Computed properties of BeHg3Te2S2 (Cmm2)

This crystal was derived from BeHg3Te4 (P-43m; itself a constructed crystal) by replacing 50% of the Te by S in an ordered pattern.

Method
We optimised the atoms and lattice with plane-wave PBEsol in our DFT code, keeping the symmetry. We then ran the hybrid HSE06 (VASP) on the result. For comparison we relaxed it with the machine-learned potential SevenNet-0 and r2SCAN (our DFT code).

Computing times, on virtual CPUs of a shared AMD EPYC server
Method | k-points | One run
PBEsol (our DFT code) | 6×6×6 | 86 s on 1 CPU
r2SCAN (our DFT code) | 6×6×6 | 1.8 min on 1 CPU
HSE06 (VASP) | 3×3×3 | not given
HSE12s (VASP) | 3×3×3 | not given
SevenNet-0 | n/a | under 1 s on 1 CPU
One run is the wall time to compute the 8-atom cell from scratch, at fixed geometry with those k-points, plus any analysis of its bands, orbitals and charges, which differs between methods.

A machine-learned potential finds that this structure, once disturbed, distorts and gains at least 7 meV per atom. Spin-orbit coupling is left out of the properties listed below, though the crystal holds Hg and Te. The formation energy's elemental references include the S8 molecule.

Structure
The crystal is orthorhombic (Cmm2). Its primitive cell in JSON:
{"lattice_angstrom": [[5.8655, 0.0, 0.0], [0.0, 5.9879, -0.07], [0.0, -0.07, 5.9879]], "species": ["Be", "S", "S", "Te", "Te", "Hg", "Hg", "Hg"], "fractional": [[0.0666, 0.0, 0.0], [0.2287, 0.2232, 0.2232], [0.2287, 0.7768, 0.7768], [0.7819, 0.7848, 0.2152], [0.7819, 0.2152, 0.7848], [0.9784, 0.5, 0.5], [0.4669, 0.0, 0.5], [0.4669, 0.5, 0.0]]}

Properties
Property | PBEsol | HSE06 | SevenNet-0 | r2SCAN
Band gap (eV) | 0.05 | 0.81 | n/a | 0.35
Formation energy (eV/atom) | −0.247 | n/a | −0.242 | −0.307
Volume per atom (Å³) | 26.29 | n/a | 28.01 | 27.12

Stability
At 0 K, PBEsol finds a vibration that is very soft or unstable.